Relaxed structures: GaSb/In0.25Al0.5Ga0.25As0.5625Sb0.4375 on GaSb(001)

Each layer is strained to the substrate's lattice, and an alloy is one quasirandom cell.

Bulk In0.25Al0.5Ga0.25As0.5625Sb0.4375, strained in its (001) plane (8 Al, 9 As, 4 Ga, 4 In and 7 Sb atoms), relaxed in r2SCAN+rVV10:
32
Lattice="8.6394 0 0 0 8.6394 0 0 0 11.6548" pbc="T T T"
Al 4.183 0.087 0.773
Ga 4.272 4.277 0.834
Al 0.03 4.371 0.943
Al 0.158 8.593 0.863
As 6.439 4.383 2.184
Sb 6.447 8.561 2.15
As 2.216 0.013 2.27
As 2.19 4.305 2.274
Al 2.279 6.475 3.539
Al 2.193 2.155 3.639
Al 6.324 6.381 3.638
In 6.461 2.22 3.736
Sb 0.02 6.541 4.942
As 4.258 6.457 5.029
As 0.149 2.078 5.052
As 4.185 2.172 5.136
Ga 4.205 4.35 6.431
Ga 4.218 8.604 6.416
Al 0.131 0.069 6.487
In 0.119 4.252 6.526
As 2.196 8.573 7.89
Sb 6.458 8.597 7.881
As 2.295 4.391 7.969
Sb 6.363 4.366 7.964
Al 2.194 6.48 9.278
In 2.269 2.163 9.409
Ga 6.461 6.503 9.486
In 6.345 2.136 9.614
Sb 0.068 6.462 10.913
Sb 4.262 6.49 10.951
Sb 0.046 2.18 11.11
As 4.241 2.181 11.151

A superlattice of the two layers (14 Al, 15 As, 29 Ga, 5 In and 33 Sb atoms), relaxed in r2SCAN:
96
Lattice="8.6394 0 0 0 8.6394 0 0 0 35.8216" pbc="T T T"
Ga 4.304 0 0.68
Ga 0.019 0.08 0.729
Ga 4.275 4.316 0.716
Ga 0.045 4.244 0.783
Sb 6.47 0.022 2.227
Sb 6.465 4.294 2.236
Sb 2.176 4.314 2.324
Sb 2.173 8.637 2.267
Ga 2.184 2.142 3.823
Ga 6.455 2.157 3.799
Ga 2.162 6.49 3.818
Ga 6.481 6.479 3.753
Sb 8.634 2.154 5.325
Sb 4.336 6.484 5.33
Sb 8.626 6.482 5.327
Sb 4.325 2.154 5.367
Ga 8.634 0 6.871
Ga 4.324 4.327 6.88
Ga 8.635 4.318 6.867
Ga 4.325 8.631 6.885
Sb 2.157 4.323 8.412
Sb 6.482 4.321 8.418
Sb 2.158 8.635 8.412
Sb 6.482 8.637 8.416
Ga 6.48 2.155 9.95
Ga 2.16 2.158 9.952
Ga 2.158 6.481 9.958
Ga 6.48 6.484 9.955
Sb 4.325 2.155 11.492
Sb 8.634 2.154 11.489
Sb 4.323 6.485 11.498
Sb 8.635 6.487 11.491
Ga 4.321 0.003 13.049
Ga 8.638 0 13.042
Ga 4.333 4.317 13.026
Ga 8.625 4.321 13.011
Sb 2.151 4.315 14.517
Sb 2.155 0.004 14.584
Sb 6.489 4.324 14.581
Sb 6.484 8.637 14.595
Ga 2.139 2.197 16.09
Ga 6.5 2.167 16.127
Ga 2.156 6.442 16.07
Ga 6.487 6.475 16.143
Sb 4.302 2.193 17.61
Sb 4.285 6.453 17.634
Sb 0.018 2.188 17.684
Sb 0.04 6.456 17.657
Al 4.19 0.019 19.114
Ga 4.301 4.307 19.206
Al 0.14 8.63 19.182
Al 0.018 4.336 19.282
Sb 6.448 8.565 20.511
As 2.203 0.021 20.601
As 2.186 4.291 20.618
As 6.454 4.379 20.569
Al 2.263 6.473 21.889
Al 2.194 2.153 22.005
Al 6.34 6.385 22.012
In 6.456 2.213 22.118
Sb 0.026 6.543 23.333
As 0.153 2.076 23.435
As 4.253 6.459 23.387
As 4.18 2.171 23.519
Ga 4.203 4.355 24.817
Ga 4.214 8.601 24.803
Al 0.134 0.07 24.88
In 0.117 4.25 24.922
As 2.196 8.573 26.287
Sb 6.456 8.596 26.28
As 2.297 4.39 26.37
Sb 6.358 4.365 26.372
Al 2.195 6.483 27.683
In 2.266 2.16 27.822
Ga 6.455 6.507 27.9
In 6.337 2.13 28.033
Sb 0.072 6.468 29.323
Sb 4.252 6.503 29.375
Sb 0.047 2.178 29.535
As 4.233 2.168 29.585
Al 4.174 0.083 30.894
Ga 4.264 4.281 30.909
Al 0.163 8.588 30.948
Al 0.036 4.38 31.014
As 6.44 4.399 32.236
Sb 6.463 8.555 32.252
As 2.194 0.011 32.405
As 2.186 4.318 32.373
Al 6.339 6.364 33.73
Al 2.278 6.466 33.689
Al 2.169 2.179 33.761
In 6.483 2.247 33.791
Sb 0.003 6.452 35.113
As 4.296 6.452 35.149
As 0.114 2.187 35.197
As 4.215 2.178 35.193
